Relaxed crystal structures

CsMnCl3 (R-3m), relaxed in r2SCAN:
{"group": "R-3m", "cell": {"a": 7.307, "c": 27.194}, "sites": [["Cs", "3a", 0, 0, 0], ["Cs", "6c", 0, 0, 0.2195], ["Mn", "3b", 0, 0, 0.5], ["Mn", "6c", 0, 0, 0.3843], ["Cl", "9e", 0.5, 0, 0], ["Cl", "18h", 0.1761, -0.1761, 0.1094]]}

CaMnN2 (R-3m), relaxed in r2SCAN:
{"group": "R-3m", "cell": {"a": 3.081, "c": 15.777}, "sites": [["Ca", "3a", 0, 0, 0], ["Mn", "3b", 0, 0, 0.5], ["N", "6c", 0, 0, 0.2326]]}

CaMnN2 (R-3m), relaxed in HSE06:
{"group": "R-3m", "cell": {"a": 3.076, "c": 15.765}, "sites": [["Ca", "3a", 0, 0, 0], ["Mn", "3b", 0, 0, 0.5], ["N", "6c", 0, 0, 0.2324]]}

Ca2MnTiN4 (R-3m), relaxed in r2SCAN:
{"group": "R-3m", "cell": {"a": 3.104, "c": 32.094}, "sites": [["Mn", "3a", 0, 0, 0], ["Ti", "3b", 0, 0, 0.5], ["Ca", "6c", 0, 0, 0.2518], ["N", "6c", 0, 0, 0.3656], ["N", "6c", 0, 0, 0.1317]]}

Ca2Mn3O8 (R-3m), relaxed in r2SCAN:
{"group": "R-3m", "cell": {"a": 5.796, "c": 15.502}, "sites": [["Ca", "6c", 0, 0, 0.1492], ["Mn", "9e", 0.5, 0, 0], ["O", "6c", 0, 0, 0.3971], ["O", "18h", 0.8172, 0.1828, 0.066]]}

Sr2Mn3O8 (R-3m), relaxed in r2SCAN:
{"group": "R-3m", "cell": {"a": 5.875, "c": 16.411}, "sites": [["Sr", "6c", 0, 0, 0.1482], ["Mn", "9e", 0.5, 0, 0], ["O", "6c", 0, 0, 0.3946], ["O", "18h", 0.8154, 0.1846, 0.061]]}

Cd2Mn3O8 (R-3m), relaxed in r2SCAN:
{"group": "R-3m", "cell": {"a": 5.77, "c": 15.346}, "sites": [["Cd", "6c", 0, 0, 0.1478], ["Mn", "9e", 0.5, 0, 0], ["O", "6c", 0, 0, 0.3968], ["O", "18h", 0.8175, 0.1825, 0.0671]]}
